Relaxed structures from a DFT study of these cases:
- tricarbonyl(trimethylenemethane)ruthenium adsorbed on a full inhibitor layer of bis(dimethylamino)dimethylsilane (bound by SiMe2(NMe2)2 + H* → SiC4H12N* + C2H7N; 3.1 per nm²) on amorphous Ta2O5 with 4.7 OH per nm²
- the reaction [C4H12NSi]* + Ru(tmm)(CO)3 → [C4H12NSi]Ru(tmm)(CO)2* + CO (Ru(tmm)(CO)3 = tricarbonyl(trimethylenemethane)ruthenium) at a full inhibitor layer of bis(dimethylamino)dimethylsilane (bound by SiMe2(NMe2)2 + H* → SiC4H12N* + C2H7N; 3.1 per nm²) on amorphous Ta2O5 with 4.7 OH per nm²
- the reaction O-H* + Ru(tmm)(CO)3 → O-Ru(CO)3(tmm·H)* (Ru(tmm)(CO)3 = tricarbonyl(trimethylenemethane)ruthenium) at a full inhibitor layer of bis(dimethylamino)dimethylsilane (bound by SiMe2(NMe2)2 + H* → SiC4H12N* + C2H7N; 3.1 per nm²) on amorphous Ta2O5 with 4.7 OH per nm²
- the reaction Ru(tmm)(CO)3 → Ru(tmm)(CO)2* + CO (Ru(tmm)(CO)3 = tricarbonyl(trimethylenemethane)ruthenium) at a full inhibitor layer of bis(dimethylamino)dimethylsilane (bound by SiMe2(NMe2)2 + H* → SiC4H12N* + C2H7N; 3.1 per nm²) on amorphous Ta2O5 with 4.7 OH per nm²
- tricarbonyl(trimethylenemethane)ruthenium adsorbed on a full inhibitor layer of bis(dimethylamino)dimethylsilane (bound by SiMe2(NMe2)2 + H* → SiC4H12N* + C2H7N; 3.1 per nm²), less one molecule per cell, on amorphous Ta2O5 with 4.7 OH per nm²
- the reaction O-H* + Ru(tmm)(CO)3 → O-Ru(CO)3(tmm·H)* (Ru(tmm)(CO)3 = tricarbonyl(trimethylenemethane)ruthenium) at a full inhibitor layer of bis(dimethylamino)dimethylsilane (bound by SiMe2(NMe2)2 + H* → SiC4H12N* + C2H7N; 3.1 per nm²), less one molecule per cell, on amorphous Ta2O5 with 4.7 OH per nm²
- the reaction Ru(tmm)(CO)3 → Ru(tmm)(CO)2* + CO (Ru(tmm)(CO)3 = tricarbonyl(trimethylenemethane)ruthenium) at a full inhibitor layer of bis(dimethylamino)dimethylsilane (bound by SiMe2(NMe2)2 + H* → SiC4H12N* + C2H7N; 3.1 per nm²), less one molecule per cell, on amorphous Ta2O5 with 4.7 OH per nm²
- the reaction [C4H12NSi]* + Ru(tmm)(CO)3 → [C4H12NSi]Ru(tmm)(CO)2* + CO (Ru(tmm)(CO)3 = tricarbonyl(trimethylenemethane)ruthenium) at a full inhibitor layer of bis(dimethylamino)dimethylsilane (bound by SiMe2(NMe2)2 + H* → SiC4H12N* + C2H7N; 3.1 per nm²), less one molecule per cell, on amorphous Ta2O5 with 4.7 OH per nm²

They can include metastable forms and reference structures, such as a clean host or a free molecule. Learned potentials proposed many of the starting structures, and made any amorphous part.

A slab (C12H45N3O66Si3Ta24), relaxed in r2SCAN+rVV10 with the first 49 atoms held:
153
Lattice="11.1278 0 0 -0.443 11.4116 0 0 0 30" pbc="T T F"
H 3.724 9.519 6
H 2.882 7.387 6.176
O 2.842 9.295 6.318
O 2.924 6.495 6.567
H 0.595 9.244 6.573
H 1.854 0.684 7.546
O 0.745 9.534 7.479
H 6.773 5.905 7.679
O 9.882 7.999 7.74
O 7.698 6.181 7.752
O 4.599 10.291 7.785
O 2.536 0.328 8.125
O 4.84 5.154 8.054
Ta 2.679 9.712 8.248
Ta 3.183 6.081 8.387
O 7.596 0.341 8.471
O 9.711 10.951 8.577
H 5.228 4.593 8.747
O 1.61 5.16 8.701
O 10.525 2.332 8.774
O 10.202 5.142 8.752
Ta 9.133 6.652 8.841
O 3.209 7.957 8.753
Ta 5.841 0.005 9.033
O 1.934 2.64 8.963
Ta 10.502 9.309 9.037
O 4.866 1.625 9.154
Ta 9.224 1.087 9.33
Ta 0.371 3.85 9.551
O 7.918 2.576 9.663
O 1.227 9.525 9.707
Ta 3.028 1.444 9.814
O 8.508 8.423 9.819
O 3.427 10.754 9.916
O -0.254 7.551 10.129
O 3.652 5.793 10.381
O 8.093 5.995 10.474
O 5.946 4.169 10.618
O 5.814 10.594 10.649
Ta 7.89 4.029 10.814
O 9.86 3.814 10.904
O 9.649 0.663 11.041
O 5.704 8.032 10.97
O 10.435 9.963 11.014
O 1.763 1.004 11.234
O 3.557 2.826 11.165
O 1.224 3.877 11.188
Ta 7.494 7.897 11.373
O 2.809 8.551 11.393
Ta 4.327 4.616 11.553
Ta 0.806 8.436 11.551
Ta 4.376 9.5 11.611
Ta 0.227 -0.001 12.214
O -0.044 2.024 12.54
O 1.291 6.79 12.456
O 7.708 9.398 12.475
O 3.784 11.169 12.534
O 8.006 3.53 12.591
Ta 1.95 2.713 12.71
O 10.248 8.081 12.732
O 1.007 9.997 12.71
O 5.37 5.551 12.861
Ta 10.051 3.593 12.973
O 2.924 4.606 12.961
O 9.986 5.434 12.983
O 7.71 6.821 12.99
O 4.774 8.918 13.358
O 3.558 2.268 13.672
O 9.699 11.104 13.687
O 1.607 0.871 13.784
O 0.783 3.9 13.829
Ta 1.766 5.856 14.045
Ta 3.454 0.351 14.085
Ta 9.651 7.002 14.093
Ta 8.184 10.178 14.176
O 6.725 11.35 14.191
Ta 6.506 5.934 14.308
O 3.022 7.084 14.572
O 9.416 3.133 14.736
O 8.656 8.476 14.937
O 0.146 6.639 14.956
O 2.892 10.042 15
O 8.326 5.658 15.145
O 6.268 4.234 15.173
Ta 4.142 8.617 15.219
O 5.65 7.159 15.313
O 4.792 0.8 15.46
Ta 7.969 3.66 15.819
O 2.21 4.877 15.802
H 1.762 4.028 15.866
Ta 6.461 0.184 16.046
O 5.485 9.746 15.958
H -0.062 11.264 15.954
H -0.129 9.512 16.128
O 7.354 1.971 16.225
O 8.059 10.772 16.197
C -0.266 10.455 16.662
H 2.927 5.304 17.039
O 3.532 8.111 17.022
H 7.408 8.416 17.109
H 5.26 6.167 17.331
H 0.664 6.881 17.273
H 0.504 10.508 17.438
Si 9.172 10.672 17.426
H 5.016 4.413 17.465
O 8.429 4.235 17.579
H 3.449 1.593 17.704
H 9.976 1.669 17.71
H 8.686 5.158 17.694
C 4.818 5.377 17.936
H 8.62 7.364 17.862
O 6.207 0.2 17.955
N 3.35 5.578 18.009
C 7.945 8.223 18.035
H 2.752 11.312 18.098
C 1.018 7.328 18.207
H 0.643 8.352 18.237
Si 2.864 7.345 18.253
C 9.633 0.867 18.37
C 3.496 0.865 18.519
N 8.668 9.395 18.477
H 8.64 1.136 18.733
H 3.08 3.625 18.752
H 7.216 7.922 18.801
H 6.163 3.03 18.948
H 1.656 4.677 18.883
H 5.244 5.388 18.939
C 2.74 4.636 18.973
H 0.583 6.791 19.052
Si 5.242 0.724 19.159
H 10.319 0.836 19.22
H 2.763 1.152 19.277
C 5.911 2.359 19.771
H 9.985 8.36 19.778
C 9.288 9.209 19.77
H 6.687 10.18 19.804
C 3.59 7.848 19.878
H 3.601 8.942 19.943
H 3.036 4.896 19.991
H 4.633 7.532 19.96
H 9.842 10.1 20.072
H 6.834 2.193 20.335
H 5.209 2.872 20.435
N 4.84 10.949 20.419
H 8.531 9.012 20.542
H 3.038 7.45 20.732
C 6.106 10.308 20.719
H 5.933 9.32 21.163
H 3.523 0.21 21.346
H 6.712 10.885 21.438
C 4.03 11.147 21.602
H 3.801 10.184 22.076
H 4.972 0.361 22.361

A slab (C12H45N3O66Si3Ta24), relaxed in r2SCAN+rVV10 with the first 49 atoms held:
153
Lattice="11.1278 0 0 -0.443 11.4116 0 0 0 30" pbc="T T F"
H 3.724 9.519 6
H 2.882 7.387 6.176
O 2.842 9.295 6.318
O 2.924 6.495 6.567
H 0.595 9.244 6.573
H 1.854 0.684 7.546
O 0.745 9.534 7.479
H 6.773 5.905 7.679
O 9.882 7.999 7.74
O 7.698 6.181 7.752
O 4.599 10.291 7.785
O 2.536 0.328 8.125
O 4.84 5.154 8.054
Ta 2.679 9.712 8.248
Ta 3.183 6.081 8.387
O 7.596 0.341 8.471
O 9.711 10.951 8.577
H 5.228 4.593 8.747
O 1.61 5.16 8.701
O 10.525 2.332 8.774
O 10.202 5.142 8.752
Ta 9.133 6.652 8.841
O 3.209 7.957 8.753
Ta 5.841 0.005 9.033
O 1.934 2.64 8.963
Ta 10.502 9.309 9.037
O 4.866 1.625 9.154
Ta 9.224 1.087 9.33
Ta 0.371 3.85 9.551
O 7.918 2.576 9.663
O 1.227 9.525 9.707
Ta 3.028 1.444 9.814
O 8.508 8.423 9.819
O 3.427 10.754 9.916
O -0.254 7.551 10.129
O 3.652 5.793 10.381
O 8.093 5.995 10.474
O 5.946 4.169 10.618
O 5.814 10.594 10.649
Ta 7.89 4.029 10.814
O 9.86 3.814 10.904
O 9.649 0.663 11.041
O 5.704 8.032 10.97
O 10.435 9.963 11.014
O 1.763 1.004 11.234
O 3.557 2.826 11.165
O 1.224 3.877 11.188
Ta 7.494 7.897 11.373
O 2.809 8.551 11.393
Ta 4.335 4.615 11.547
Ta 0.816 8.461 11.535
Ta 4.379 9.509 11.624
Ta 0.228 0.009 12.215
O 1.295 6.744 12.379
O -0.05 2.031 12.543
O 7.742 9.394 12.465
O 3.793 11.217 12.526
O 8.004 3.525 12.59
Ta 1.939 2.716 12.711
O 1.017 10.005 12.696
O 10.309 8.077 12.778
O 2.93 4.609 12.94
O 5.38 5.539 12.866
Ta 10.047 3.599 12.981
O 9.968 5.443 12.959
O 7.717 6.831 13
O 4.758 8.95 13.358
O 1.617 0.874 13.75
O 9.714 11.107 13.691
O 3.515 2.331 13.765
O 0.79 3.925 13.815
Ta 1.751 5.881 13.95
Ta 3.472 0.371 14.09
Ta 9.658 6.984 14.105
Ta 8.205 10.164 14.179
O 6.725 11.301 14.181
Ta 6.493 5.951 14.324
O 2.949 7.157 14.5
O 9.427 3.151 14.74
O 0.17 6.541 14.947
O 8.666 8.459 14.941
O 2.87 10.086 14.994
O 8.323 5.656 15.144
O 6.246 4.271 15.217
Ta 4.09 8.627 15.249
H 3.159 3.969 15.348
O 5.593 7.178 15.289
O 4.813 0.818 15.457
O 2.633 4.726 15.651
Ta 7.973 3.678 15.823
Ta 6.475 0.174 16.039
H -0.092 9.594 16.031
O 5.442 9.756 15.976
H 0.001 11.356 16.013
O 7.36 1.972 16.134
O 8.076 10.763 16.185
H 3.076 5.138 16.501
C -0.224 10.49 16.643
O 3.423 8.12 16.981
H 7.246 8.547 17.183
H 0.674 6.348 17.252
H 0.536 10.457 17.43
Si 9.207 10.646 17.402
O 8.444 4.16 17.596
H 5.396 4.699 17.605
H 5.42 6.464 17.593
H 3.394 1.253 17.821
H 10.036 1.645 17.751
O 6.29 0.212 17.949
H 8.282 7.318 17.931
H 0.496 7.97 17.897
N 3.529 5.604 17.959
C 4.992 5.592 18.087
C 0.974 7.004 18.071
C 7.798 8.294 18.086
Si 2.811 7.211 18.18
H 8.469 3.508 18.304
H 2.881 10.965 18.271
C 9.626 0.838 18.366
H 3.359 3.558 18.41
N 8.768 9.325 18.404
C 3.547 0.555 18.649
H 1.858 4.476 18.577
H 8.603 1.088 18.654
C 2.936 4.512 18.737
H 5.875 3.02 18.928
H 7.073 8.182 18.905
H 0.572 6.598 19.003
H 5.306 5.588 19.139
Si 5.323 0.606 19.21
H 10.234 0.771 19.273
H 2.825 0.803 19.43
H 9.931 8.051 19.614
C 9.503 9.06 19.622
H 10.33 9.765 19.745
C 5.852 2.315 19.76
H 3.136 4.612 19.812
C 3.32 7.935 19.813
H 4.38 8.2 19.823
H 7.075 10.407 19.863
H 2.766 8.858 20.004
H 6.858 2.266 20.188
H 5.192 2.727 20.529
H 8.864 9.139 20.513
N 5.119 10.858 20.459
H 3.118 7.25 20.641
C 6.461 10.408 20.765
H 6.436 9.382 21.157
H 3.249 11.174 21.36
H 6.957 11.033 21.527
C 4.256 10.841 21.619
H 4.173 9.824 22.02
H 5.07 0.074 22.432

A slab (C19H51N3O69RuSi3Ta24), relaxed in r2SCAN+rVV10 with the first 49 atoms held:
170
Lattice="11.1278 0 0 -0.443 11.4116 0 0 0 37.5" pbc="T T F"
H 3.724 9.519 6
H 2.882 7.387 6.176
O 2.842 9.295 6.318
O 2.924 6.495 6.567
H 0.595 9.244 6.573
H 1.854 0.684 7.546
O 0.745 9.534 7.479
H 6.773 5.905 7.679
O 9.882 7.999 7.74
O 7.698 6.181 7.752
O 4.599 10.291 7.785
O 2.536 0.328 8.125
O 4.84 5.154 8.054
Ta 2.679 9.712 8.248
Ta 3.183 6.081 8.387
O 7.596 0.341 8.471
O 9.711 10.951 8.577
H 5.228 4.593 8.747
O 1.61 5.16 8.701
O 10.525 2.332 8.774
O 10.202 5.142 8.752
Ta 9.133 6.652 8.841
O 3.209 7.957 8.753
Ta 5.841 0.005 9.033
O 1.934 2.64 8.963
Ta 10.502 9.309 9.037
O 4.866 1.625 9.154
Ta 9.224 1.087 9.33
Ta 0.371 3.85 9.551
O 7.918 2.576 9.663
O 1.227 9.525 9.707
Ta 3.028 1.444 9.814
O 8.508 8.423 9.819
O 3.427 10.754 9.916
O -0.254 7.551 10.129
O 3.652 5.793 10.381
O 8.093 5.995 10.474
O 5.946 4.169 10.618
O 5.814 10.594 10.649
Ta 7.89 4.029 10.814
O 9.86 3.814 10.904
O 9.649 0.663 11.041
O 5.704 8.032 10.97
O 10.435 9.963 11.014
O 1.763 1.004 11.234
O 3.557 2.826 11.165
O 1.224 3.877 11.188
Ta 7.494 7.897 11.373
O 2.809 8.551 11.393
Ta 4.334 4.605 11.548
Ta 0.816 8.473 11.533
Ta 4.378 9.513 11.604
Ta 0.224 0.021 12.211
O 1.309 6.755 12.395
O -0.056 2.044 12.545
O 7.737 9.397 12.456
O 3.78 11.199 12.518
O 7.995 3.548 12.595
Ta 1.934 2.728 12.725
O 1.026 10.024 12.687
O 10.334 8.075 12.779
O 5.414 5.457 12.889
Ta 10.025 3.596 13.001
O 2.94 4.612 12.979
O 10.004 5.439 12.97
O 7.742 6.823 12.998
O 4.773 8.938 13.321
O 3.526 2.294 13.715
O 9.717 11.102 13.688
O 1.588 0.882 13.767
O 0.797 3.926 13.846
Ta 1.744 5.896 13.957
Ta 3.435 0.346 14.073
Ta 9.666 6.99 14.109
O 6.756 11.382 14.126
Ta 8.19 10.186 14.161
Ta 6.536 5.903 14.332
O 2.965 7.144 14.529
O 9.397 3.131 14.739
O 8.692 8.475 14.917
O 0.176 6.546 14.985
O 2.87 10.054 14.977
O 8.371 5.647 15.158
O 5.633 7.169 15.231
Ta 4.14 8.631 15.204
O 4.763 0.809 15.446
O 6.267 4.317 15.367
H 3.384 4.267 15.528
O 2.614 4.793 15.788
O 5.533 9.753 15.806
Ta 8.011 3.671 15.938
Ta 6.459 0.211 15.972
H 0.279 0.075 16.097
O 7.326 1.945 16.137
H -0.02 9.731 16.09
H -0.11 4.054 16.221
O 8.053 10.747 16.156
H 2.831 5.265 16.654
C -0.282 10.59 16.714
H 1.256 3.144 16.812
H 10.782 2.439 16.938
H 7.236 8.423 16.852
C 0.205 3.376 17.007
O 3.627 8.217 17.014
H 5.194 6.325 17.196
H 4.873 4.604 17.331
Si 9.117 10.512 17.405
H 0.459 10.646 17.516
O 8.553 3.942 17.647
H 10.686 5.929 17.618
H 8.082 7.095 17.657
C 7.687 8.116 17.789
O 6.21 0.07 17.882
C 4.808 5.555 17.86
H 0.735 7.897 18.026
H 3.033 1.013 18.1
H 9.534 1.468 18.127
N 3.416 5.854 18.242
N 8.727 9.034 18.191
H 2.988 10.713 18.159
H 4.839 2.915 18.392
C 0.145 3.998 18.355
Si 3.19 7.597 18.441
C -0.191 5.37 18.514
H 6.892 8.069 18.545
C 9.331 0.508 18.601
C 3.485 0.236 18.724
H 5.451 5.485 18.742
C 1.453 8.122 18.814
H 8.296 0.53 18.935
H 6.502 2.761 18.912
H 1.499 9.211 18.907
Si 5.278 0.625 19.098
H 2.91 3.994 19.116
C 5.476 2.475 19.158
H 0.302 2.098 19.313
H 0.269 5.951 19.297
C 3.051 5.041 19.399
H 9.973 0.408 19.48
C 0.234 3.166 19.478
H 9.744 7.71 19.47
C 9.308 8.718 19.474
H 2.876 0.128 19.626
Ru 9.319 4.274 19.566
H 10.111 9.414 19.727
H 6.86 10.103 19.727
H 2.124 5.397 19.846
H 1.082 7.751 19.77
H 5.275 7.851 19.77
C 7.946 5.565 19.898
C 4.233 8.148 19.87
H 4.208 9.234 19.992
H 5.206 2.923 20.117
H 3.833 5.072 20.171
O 7.177 6.278 20.349
H 8.565 8.749 20.285
H 0.675 3.515 20.403
C 8.402 2.865 20.534
N 5.35 11.28 20.554
C 6.496 10.416 20.705
H 3.85 7.702 20.794
C 10.033 4.843 21.182
H 7.32 10.911 21.24
O 7.983 2.106 21.273
H 6.23 9.513 21.273
H 4.317 0.887 21.644
C 5.164 0.216 21.807
O 10.469 5.24 22.164
H 4.341 10.734 22.324
H 5.861 0.723 22.489

A slab (C19H51N3O69RuSi3Ta24), relaxed in r2SCAN+rVV10 with the first 49 atoms held:
170
Lattice="11.1278 0 0 -0.443 11.4116 0 0 0 37.5" pbc="T T F"
H 3.724 9.519 6
H 2.882 7.387 6.176
O 2.842 9.295 6.318
O 2.924 6.495 6.567
H 0.595 9.244 6.573
H 1.854 0.684 7.546
O 0.745 9.534 7.479
H 6.773 5.905 7.679
O 9.882 7.999 7.74
O 7.698 6.181 7.752
O 4.599 10.291 7.785
O 2.536 0.328 8.125
O 4.84 5.154 8.054
Ta 2.679 9.712 8.248
Ta 3.183 6.081 8.387
O 7.596 0.341 8.471
O 9.711 10.951 8.577
H 5.228 4.593 8.747
O 1.61 5.16 8.701
O 10.525 2.332 8.774
O 10.202 5.142 8.752
Ta 9.133 6.652 8.841
O 3.209 7.957 8.753
Ta 5.841 0.005 9.033
O 1.934 2.64 8.963
Ta 10.502 9.309 9.037
O 4.866 1.625 9.154
Ta 9.224 1.087 9.33
Ta 0.371 3.85 9.551
O 7.918 2.576 9.663
O 1.227 9.525 9.707
Ta 3.028 1.444 9.814
O 8.508 8.423 9.819
O 3.427 10.754 9.916
O -0.254 7.551 10.129
O 3.652 5.793 10.381
O 8.093 5.995 10.474
O 5.946 4.169 10.618
O 5.814 10.594 10.649
Ta 7.89 4.029 10.814
O 9.86 3.814 10.904
O 9.649 0.663 11.041
O 5.704 8.032 10.97
O 10.435 9.963 11.014
O 1.763 1.004 11.234
O 3.557 2.826 11.165
O 1.224 3.877 11.188
Ta 7.494 7.897 11.373
O 2.809 8.551 11.393
Ta 4.325 4.611 11.555
Ta 0.801 8.428 11.554
Ta 4.377 9.503 11.608
Ta -0.206 11.404 12.21
O 7.696 9.41 12.449
O 1.269 6.793 12.458
O 3.804 11.185 12.538
O -0.032 2.02 12.562
O 8.007 3.519 12.584
Ta 1.954 2.722 12.722
O 10.208 8.083 12.709
O 0.99 9.981 12.728
O 5.379 5.503 12.884
Ta 10.048 3.593 12.965
O 2.914 4.621 12.966
O 9.969 5.429 12.991
O 7.695 6.809 12.987
O 4.801 8.932 13.355
O 3.588 2.307 13.683
O 9.691 11.116 13.665
O 1.661 0.872 13.786
O 0.778 3.905 13.833
Ta 3.524 0.398 14.1
Ta 1.77 5.876 14.065
Ta 9.628 7.014 14.083
Ta 8.173 10.182 14.157
O 6.718 11.348 14.221
Ta 6.527 5.909 14.314
O 3.035 7.114 14.536
O 9.38 3.137 14.73
O 0.132 6.676 14.928
O 8.591 8.467 14.914
O 2.948 10.08 15.005
O 6.314 4.191 15.187
O 8.34 5.655 15.167
Ta 4.164 8.63 15.209
O 5.646 7.127 15.306
H 0.121 10.033 15.339
O 4.875 0.82 15.489
Ta 7.995 3.651 15.877
H 1.61 4.145 15.933
O 2.105 4.968 15.852
H 10.928 1.493 15.975
O 5.535 9.731 15.983
Ta 6.517 0.17 16.114
O 8.188 10.833 16.155
O 7.409 1.973 16.354
C -0.177 9.833 16.369
H 10.718 8.773 16.452
H 4.973 5.538 16.727
C 10.707 1.244 17.017
O 3.504 8.102 16.987
H 0.712 10.013 16.986
Si 9.597 10.921 17.045
H 4.271 3.968 17.115
H 2.724 5.575 17.292
H 10.024 1.996 17.412
C 4.585 4.925 17.531
H 9.089 5.135 17.502
H 0.519 1.291 17.575
O 8.543 4.328 17.627
C 10.659 6.234 17.57
H 3.072 0.69 17.687
H 7.921 8.894 17.802
O 0.549 6.6 17.878
H 2.902 10.371 17.852
O 6.16 0.149 18.007
N 3.404 5.628 18.099
H 6.237 7.109 18.173
H 5.345 4.789 18.299
Si 3.787 7.43 18.416
C 2.888 11.314 18.402
H 9.431 8.264 18.493
C 8.636 9.016 18.617
N 9.165 10.372 18.627
H 4.803 2.757 18.899
H 2.552 3.871 18.889
C 5.559 7.574 18.889
H 5.767 8.647 18.891
Si 4.991 0.313 19.146
H -0.095 2.816 19.093
H 2.087 11.27 19.145
H 8.785 1.517 19.184
C 2.82 4.872 19.23
H 1.618 7.99 19.534
H 1.931 5.383 19.589
H 8.132 8.79 19.56
H 10.94 0.177 19.707
C 4.933 2.073 19.735
H -0.195 9.863 19.711
C 10.091 10.576 19.727
C 2.678 7.997 19.779
H 5.769 7.192 19.888
C 10.734 3.266 20.031
Ru 8.718 4.285 19.953
H 3.553 4.79 20.032
H 2.973 9.023 20.002
H 6.97 10.594 20.016
C 8.62 2.038 20.12
H 5.849 2.356 20.25
C 9.418 5.984 20.332
H 4.099 2.222 20.428
C 6.973 4.725 20.468
N 4.92 10.671 20.468
H 0.361 3.838 20.556
H 7.794 1.674 20.714
H 2.835 7.414 20.689
H 9.574 10.445 20.685
C 9.693 2.674 20.803
O 9.931 6.922 20.77
C 6.298 10.449 20.864
O 5.969 4.985 20.982
H 6.431 9.428 21.245
H 3.001 10.884 21.318
C 4.035 10.695 21.618
H 6.61 11.135 21.668
C 9.249 3.521 21.886
H 4.054 9.732 22.142
H 4.763 0.06 22.346
H 9.986 4.112 22.419
H 8.402 3.196 22.48

A slab (C18H51N3O68RuSi3Ta24), relaxed in r2SCAN+rVV10 with the first 49 atoms held:
168
Lattice="11.1278 0 0 -0.443 11.4116 0 0 0 37.5" pbc="T T F"
H 3.724 9.519 6
H 2.882 7.387 6.176
O 2.842 9.295 6.318
O 2.924 6.495 6.567
H 0.595 9.244 6.573
H 1.854 0.684 7.546
O 0.745 9.534 7.479
H 6.773 5.905 7.679
O 9.882 7.999 7.74
O 7.698 6.181 7.752
O 4.599 10.291 7.785
O 2.536 0.328 8.125
O 4.84 5.154 8.054
Ta 2.679 9.712 8.248
Ta 3.183 6.081 8.387
O 7.596 0.341 8.471
O 9.711 10.951 8.577
H 5.228 4.593 8.747
O 1.61 5.16 8.701
O 10.525 2.332 8.774
O 10.202 5.142 8.752
Ta 9.133 6.652 8.841
O 3.209 7.957 8.753
Ta 5.841 0.005 9.033
O 1.934 2.64 8.963
Ta 10.502 9.309 9.037
O 4.866 1.625 9.154
Ta 9.224 1.087 9.33
Ta 0.371 3.85 9.551
O 7.918 2.576 9.663
O 1.227 9.525 9.707
Ta 3.028 1.444 9.814
O 8.508 8.423 9.819
O 3.427 10.754 9.916
O -0.254 7.551 10.129
O 3.652 5.793 10.381
O 8.093 5.995 10.474
O 5.946 4.169 10.618
O 5.814 10.594 10.649
Ta 7.89 4.029 10.814
O 9.86 3.814 10.904
O 9.649 0.663 11.041
O 5.704 8.032 10.97
O 10.435 9.963 11.014
O 1.763 1.004 11.234
O 3.557 2.826 11.165
O 1.224 3.877 11.188
Ta 7.494 7.897 11.373
O 2.809 8.551 11.393
Ta 4.325 4.61 11.556
Ta 0.803 8.435 11.552
Ta 4.376 9.504 11.608
Ta -0.205 11.409 12.207
O 7.695 9.411 12.447
O 1.274 6.793 12.452
O 3.803 11.184 12.54
O -0.035 2.022 12.563
O 8.007 3.522 12.585
Ta 1.953 2.724 12.722
O 10.226 8.084 12.721
O 0.995 9.988 12.723
O 5.386 5.486 12.895
Ta 10.044 3.595 12.967
O 2.913 4.624 12.961
O 9.965 5.432 13.005
O 7.701 6.813 12.995
O 4.791 8.923 13.347
O 3.586 2.307 13.679
O 9.693 11.118 13.661
O 1.658 0.874 13.788
O 0.774 3.909 13.825
Ta 3.52 0.397 14.101
Ta 1.766 5.883 14.054
Ta 9.64 7.022 14.099
Ta 8.172 10.194 14.148
O 6.742 11.396 14.199
Ta 6.535 5.906 14.32
O 3.025 7.111 14.567
O 9.379 3.146 14.74
O 8.605 8.481 14.913
O 0.14 6.669 14.952
O 2.959 10.081 15.009
O 6.336 4.192 15.211
O 8.347 5.675 15.198
Ta 4.183 8.631 15.215
O 5.656 7.135 15.293
H 0.025 10.097 15.315
O 4.875 0.832 15.483
O 2.131 4.902 15.806
Ta 8.014 3.666 15.905
H 1.615 4.095 15.895
O 5.562 9.75 15.925
Ta 6.527 0.187 16.092
O 8.167 10.828 16.145
H 10.829 1.506 16.191
O 7.431 1.99 16.387
C -0.192 9.876 16.361
H -0.321 8.798 16.459
H 0.714 10.143 16.916
O 3.583 8.131 17.007
H 4.614 4.333 17.106
H 2.715 5.453 17.075
Si 9.532 10.854 17.101
C 10.596 1.192 17.215
H 5.136 6.019 17.2
H 8.839 5.309 17.536
H 9.882 1.899 17.635
O 8.568 4.388 17.658
C 4.628 5.22 17.738
H 7.793 8.77 17.67
H 2.98 0.564 17.772
H 0.397 1.235 17.791
O 6.187 0.117 17.979
N 3.229 5.642 18.009
H 0.694 7.24 17.962
H 3.005 10.293 17.958
Si 3.104 7.437 18.371
H 9.268 8.074 18.384
H 4.512 2.677 18.486
C 8.483 8.837 18.514
C 2.926 11.245 18.488
H 2.572 3.733 18.621
N 9.032 10.186 18.611
H 5.137 5.011 18.674
C 1.316 7.712 18.728
H 1.101 8.781 18.702
C 2.554 4.76 18.987
Si 5.039 0.392 19.115
H 1.519 5.076 19.101
H 10.949 2.681 19.301
H 2.187 11.139 19.287
H 8.616 1.524 19.359
C 4.951 2.226 19.375
H 7.935 8.586 19.428
H 5.945 2.654 19.507
H 5.275 7.504 19.515
H 1.015 7.339 19.707
C 4.248 7.771 19.775
C 9.818 10.393 19.814
H 10.221 11.408 19.834
H 3.069 4.802 19.948
H 10.652 9.684 19.912
H 6.991 10.553 19.942
Ru 8.701 4.324 20.024
H 4.244 8.844 19.996
H 4.34 2.506 20.238
C 10.647 3.181 20.211
C 8.454 2.092 20.268
C 9.441 6.009 20.392
C 6.966 4.853 20.49
N 5.029 10.946 20.541
H 0.291 3.722 20.745
H 3.975 7.226 20.681
H 9.19 10.272 20.704
H 7.578 1.816 20.84
C 6.36 10.458 20.826
O 9.919 6.951 20.857
C 9.544 2.686 20.963
O 5.969 5.147 20.995
H 6.333 9.401 21.129
H 3.179 11.357 21.45
H 6.831 11.018 21.647
C 4.172 10.981 21.706
C 9.12 3.602 21.998
H 4.045 9.977 22.134
H 5.023 0.213 22.498
H 9.876 4.166 22.532
H 8.235 3.356 22.574
